Relaxed point defects in InTi4N (P63/mmc)

Each is one defect in a periodic cell, named by the atoms that it adds and removes. Nearby atoms may have rearranged, and its site needn't be the most stable one. Unless it was free, the lattice is the bulk crystal's, which may come from another functional.

One In vacancy (In17N18Ti72), relaxed in r2SCAN:
107
Lattice="-9.0371 0 0 4.5185 -7.8263 0 0 0 24.0812" pbc="T T T"
N -4.519 -7.824 0.003
N -6.023 -5.218 0.003
N -3.014 -5.218 0.003
N 0 -5.216 0.006
N -1.505 -2.609 0.006
N 1.505 -2.609 0.006
Ti -1.504 -6.089 1.147
Ti 1.504 -6.089 1.147
Ti -6.024 -3.475 1.147
Ti -3.013 -3.475 1.147
Ti -7.528 -0.871 1.147
Ti -4.519 -0.87 1.141
Ti -1.509 -0.871 1.147
Ti -4.519 -6.087 1.162
Ti 0 -3.478 1.167
Ti -2.926 -5.168 3.529
Ti 2.926 -5.168 3.529
Ti 0 -0.1 3.529
Ti -1.511 -7.823 3.558
Ti 1.511 -7.823 3.558
Ti 0 -5.231 3.573
Ti -7.519 -2.602 3.573
Ti -4.519 -2.615 3.558
Ti -1.518 -2.602 3.573
In -1.584 -6.095 6.021
In 1.584 -6.095 6.021
In -5.979 -3.542 6.021
In -3.058 -3.542 6.021
In 0 -3.478 6.02
In -4.519 -0.87 6.02
In -7.563 -0.798 6.021
In -1.474 -0.798 6.021
Ti -1.511 -7.823 8.482
Ti 1.511 -7.823 8.482
Ti -2.927 -5.168 8.511
Ti 0 -5.232 8.468
Ti 2.927 -5.168 8.511
Ti -7.519 -2.602 8.468
Ti -4.519 -2.615 8.482
Ti -1.518 -2.602 8.468
Ti 0 -0.099 8.511
Ti -4.519 -6.087 10.878
Ti -1.504 -6.089 10.893
Ti 1.504 -6.089 10.893
Ti -6.024 -3.475 10.893
Ti -3.013 -3.475 10.893
Ti 0 -3.478 10.874
Ti -7.528 -0.871 10.893
Ti -4.519 -0.87 10.899
Ti -1.509 -0.871 10.893
N -4.519 -7.825 12.037
N -6.023 -5.218 12.037
N -3.014 -5.218 12.037
N 0 -5.216 12.035
N -4.519 -2.607 12.043
N -1.505 -2.609 12.035
N 1.505 -2.609 12.035
N -6.024 -0.001 12.043
N -3.013 -0.001 12.043
Ti -3.013 -6.957 13.19
Ti 0 -6.955 13.194
Ti 3.013 -6.957 13.19
Ti -4.519 -4.348 13.19
Ti -1.505 -4.347 13.185
Ti 1.505 -4.347 13.185
Ti -6.026 -1.74 13.194
Ti -3.011 -1.74 13.194
Ti 0 -1.741 13.185
Ti -3.009 -5.216 15.59
Ti 0 -5.219 15.593
Ti 3.009 -5.216 15.59
Ti -7.53 -2.608 15.593
Ti -4.519 -2.607 15.595
Ti -1.507 -2.608 15.593
Ti -6.023 -0.001 15.595
Ti -3.014 -0.001 15.595
Ti 0 -0.003 15.59
In -3.013 -6.957 18.061
In 0 -6.957 18.061
In 3.013 -6.957 18.061
In -4.519 -4.348 18.061
In -1.506 -4.348 18.061
In 1.506 -4.348 18.061
In -6.025 -1.739 18.061
In -3.012 -1.739 18.061
In 0 -1.739 18.061
Ti -3.009 -5.216 20.531
Ti 0 -5.219 20.529
Ti 3.009 -5.216 20.531
Ti -7.53 -2.608 20.529
Ti -4.519 -2.607 20.526
Ti -1.507 -2.608 20.529
Ti -6.023 -0.001 20.526
Ti -3.014 -0.001 20.526
Ti 0 -0.003 20.531
Ti -3.013 -6.957 22.931
Ti 0 -6.955 22.927
Ti 3.013 -6.957 22.931
Ti -4.519 -4.348 22.931
Ti -1.505 -4.347 22.937
Ti 1.505 -4.347 22.937
Ti -6.026 -1.74 22.927
Ti -3.011 -1.74 22.927
Ti 0 -1.741 22.937
N -4.519 -2.607 24.078
N -6.024 -0.001 24.078
N -3.014 -0.001 24.078
